Relaxed structures: P-3m1 SnS2(0001) on Pnma MoO3(100)

6 cells of SnS2(0001) on 5 of MoO3(100), with [11-20] along [010]; the film is strained by +2.5% and +0.6% in the plane and −1.1% along its normal. The learned potential PET-MAD placed the film on the substrate, for up to three pairs of terminations. DFT then relaxed up to 6 Å on each side of the interface, with the rest of the substrate held and the rest of the film rigid, and the same atoms of each slab alone.

The interface (30 Mo, 90 O, 48 S and 24 Sn atoms), relaxed in r2SCAN+rVV10:
192
Lattice="3.6869 0 0 0 19.5073 0 0 0 57.6" pbc="T T F"
O 0.919 0.112 7.2
O 0.919 4.014 7.2
O 0.919 7.915 7.2
O 0.919 11.816 7.2
O 0.919 15.718 7.2
Mo 0.919 0.282 8.856
Mo 0.919 4.184 8.856
Mo 0.919 8.085 8.856
Mo 0.919 11.987 8.856
Mo 0.919 15.888 8.856
O 0.918 2.015 9.072
O 0.918 5.917 9.072
O 0.918 9.818 9.072
O 0.918 13.72 9.072
O 0.918 17.621 9.072
O 2.762 3.886 9.397
O 2.762 7.788 9.397
O 2.762 11.689 9.397
O 2.762 15.59 9.397
O 2.762 19.492 9.397
O 0.917 0.001 11.234
O 0.917 3.903 11.234
O 0.917 7.804 11.234
O 0.917 11.706 11.234
O 0.917 15.607 11.234
O 2.76 1.88 11.534
O 2.76 5.781 11.534
O 2.76 9.682 11.534
O 2.76 13.584 11.534
O 2.76 17.485 11.534
Mo 2.764 3.609 11.761
Mo 2.764 7.511 11.761
Mo 2.764 11.412 11.761
Mo 2.764 15.313 11.761
Mo 2.764 19.215 11.761
O 2.765 3.767 13.426
O 2.765 7.669 13.426
O 2.765 11.57 13.426
O 2.765 15.472 13.426
O 2.765 19.373 13.426
O 0.922 1.817 14.021
O 0.922 5.718 14.021
O 0.922 9.62 14.021
O 0.922 13.521 14.021
O 0.922 17.422 14.021
Mo 0.922 1.651 15.687
Mo 0.922 5.553 15.687
Mo 0.922 9.454 15.687
Mo 0.922 13.355 15.687
Mo 0.922 17.257 15.687
O 0.922 3.819 15.91
O 0.922 7.721 15.91
O 0.922 11.622 15.91
O 0.922 15.524 15.91
O 0.922 19.425 15.91
O 2.765 1.95 16.218
O 2.765 5.852 16.218
O 2.765 9.753 16.218
O 2.765 13.655 16.218
O 2.765 17.556 16.218
O 0.922 1.951 18.038
O 0.922 5.853 18.038
O 0.922 9.754 18.038
O 0.922 13.655 18.038
O 0.922 17.557 18.038
O 2.765 0.082 18.346
O 2.765 3.984 18.346
O 2.765 7.885 18.346
O 2.765 11.787 18.346
O 2.765 15.688 18.346
Mo 2.765 2.25 18.569
Mo 2.765 6.152 18.569
Mo 2.765 10.053 18.569
Mo 2.765 13.955 18.569
Mo 2.765 17.856 18.569
O 2.765 2.085 20.235
O 2.765 5.986 20.235
O 2.765 9.888 20.235
O 2.765 13.789 20.235
O 2.765 17.691 20.235
O 0.922 0.134 20.829
O 0.922 4.035 20.829
O 0.922 7.937 20.829
O 0.922 11.838 20.829
O 0.922 15.74 20.829
Mo 0.93 0.3 22.491
Mo 0.918 4.199 22.492
Mo 0.926 8.105 22.49
Mo 0.922 12.007 22.491
Mo 0.92 15.904 22.492
O 0.924 2.03 22.718
O 0.921 5.929 22.715
O 0.924 9.834 22.713
O 0.921 13.736 22.717
O 0.924 17.634 22.716
O 2.773 0.003 23.011
O 2.761 3.905 23.021
O 2.77 7.803 23.016
O 2.766 11.714 23.015
O 2.763 15.604 23.018
O 0.931 7.796 24.833
O 0.933 19.498 24.837
O 0.916 3.895 24.857
O 0.92 11.702 24.854
O 0.917 15.594 24.854
O 2.764 9.674 25.107
O 2.765 17.463 25.136
O 2.769 1.862 25.17
O 2.768 5.771 25.198
O 2.766 13.566 25.184
Mo 2.751 3.597 25.392
Mo 2.779 7.512 25.371
Mo 2.762 11.4 25.385
Mo 2.756 15.304 25.391
Mo 2.786 19.196 25.365
O 2.798 7.728 27.024
O 2.76 11.517 27.048
O 2.739 15.48 27.048
O 2.824 19.338 27.024
O 2.724 3.749 27.053
S 0.425 9.987 29.817
S 2.258 13.295 29.82
S 2.254 6.714 29.921
S 0.427 16.575 29.908
S 2.247 0.306 30.025
S 0.425 3.498 30.005
Sn 2.264 11.099 31.242
Sn 0.418 7.84 31.329
Sn 0.421 14.356 31.285
Sn 2.261 4.594 31.432
Sn 2.26 17.61 31.393
Sn 0.417 1.353 31.485
S 2.266 8.956 32.737
S 0.417 12.168 32.693
S 0.413 5.711 32.844
S 2.267 15.398 32.758
S 2.268 2.446 32.917
S 0.411 18.653 32.867
S 2.275 0.254 35.81
S 0.431 3.505 35.81
S 2.275 6.756 35.81
S 0.431 10.007 35.81
S 2.275 13.259 35.81
S 0.431 16.51 35.81
Sn 0.43 1.331 37.257
Sn 2.273 4.583 37.257
Sn 0.43 7.834 37.257
Sn 2.273 11.085 37.257
Sn 0.43 14.336 37.257
Sn 2.273 17.587 37.257
S 2.272 2.412 38.7
S 0.429 5.663 38.7
S 2.272 8.915 38.7
S 0.429 12.166 38.7
S 2.272 15.417 38.7
S 0.429 18.668 38.7
S 2.275 0.254 41.676
S 0.431 3.505 41.676
S 2.275 6.756 41.676
S 0.431 10.007 41.676
S 2.275 13.259 41.676
S 0.431 16.51 41.676
Sn 0.43 1.331 43.122
Sn 2.273 4.583 43.122
Sn 0.43 7.834 43.122
Sn 2.273 11.085 43.122
Sn 0.43 14.336 43.122
Sn 2.273 17.587 43.122
S 2.272 2.412 44.566
S 0.429 5.663 44.566
S 2.272 8.915 44.566
S 0.429 12.166 44.566
S 2.272 15.417 44.566
S 0.429 18.668 44.566
S 2.271 0.255 47.54
S 0.428 3.506 47.54
S 2.271 6.757 47.54
S 0.428 10.008 47.54
S 2.271 13.26 47.54
S 0.428 16.511 47.54
Sn 0.428 1.335 48.984
Sn 2.272 4.586 48.984
Sn 0.428 7.837 48.984
Sn 2.272 11.088 48.984
Sn 0.428 14.339 48.984
Sn 2.272 17.591 48.984
S 2.27 2.417 50.428
S 0.427 5.668 50.428
S 2.27 8.92 50.428
S 0.427 12.171 50.428
S 2.27 15.422 50.428
S 0.427 18.673 50.428

The strained slab of P-3m1 SnS2(0001) alone (48 S and 24 Sn atoms), relaxed in r2SCAN+rVV10:
72
Lattice="3.6869 0 0 0 19.5073 0 0 0 33.6" pbc="T T F"
S 2.283 0.252 6.561
S 0.439 3.503 6.561
S 2.282 6.755 6.562
S 0.44 10.004 6.56
S 2.282 13.256 6.56
S 0.441 16.506 6.56
Sn 0.441 1.334 8.004
Sn 2.284 4.586 8.004
Sn 0.44 7.836 8.004
Sn 2.285 11.087 8.003
Sn 0.442 14.339 8.004
Sn 2.285 17.59 8.003
S 2.283 2.414 9.45
S 0.442 5.666 9.449
S 2.283 8.916 9.449
S 0.441 12.166 9.448
S 2.284 15.419 9.449
S 0.44 18.67 9.449
S 2.284 0.256 12.423
S 0.44 3.507 12.423
S 2.284 6.758 12.423
S 0.44 10.009 12.423
S 2.284 13.261 12.423
S 0.44 16.512 12.423
Sn 0.439 1.334 13.869
Sn 2.282 4.585 13.869
Sn 0.439 7.836 13.869
Sn 2.282 11.087 13.869
Sn 0.439 14.338 13.869
Sn 2.282 17.59 13.869
S 2.281 2.414 15.312
S 0.438 5.665 15.312
S 2.281 8.917 15.312
S 0.438 12.168 15.312
S 2.281 15.419 15.312
S 0.438 18.67 15.312
S 2.284 0.256 18.289
S 0.44 3.507 18.289
S 2.284 6.758 18.289
S 0.44 10.009 18.289
S 2.284 13.261 18.289
S 0.44 16.512 18.289
Sn 0.439 1.334 19.735
Sn 2.282 4.585 19.735
Sn 0.439 7.836 19.735
Sn 2.282 11.087 19.735
Sn 0.439 14.338 19.735
Sn 2.282 17.59 19.735
S 2.281 2.414 21.178
S 0.438 5.665 21.178
S 2.281 8.917 21.178
S 0.438 12.168 21.178
S 2.281 15.419 21.178
S 0.438 18.67 21.178
S 2.28 0.257 24.152
S 0.437 3.508 24.152
S 2.28 6.759 24.152
S 0.437 10.011 24.152
S 2.28 13.262 24.152
S 0.437 16.513 24.152
Sn 0.437 1.337 25.597
Sn 2.281 4.588 25.597
Sn 0.437 7.839 25.597
Sn 2.281 11.09 25.597
Sn 0.437 14.342 25.597
Sn 2.281 17.593 25.597
S 2.279 2.419 27.04
S 0.436 5.67 27.04
S 2.279 8.922 27.04
S 0.436 12.173 27.04
S 2.279 15.424 27.04
S 0.436 18.675 27.04
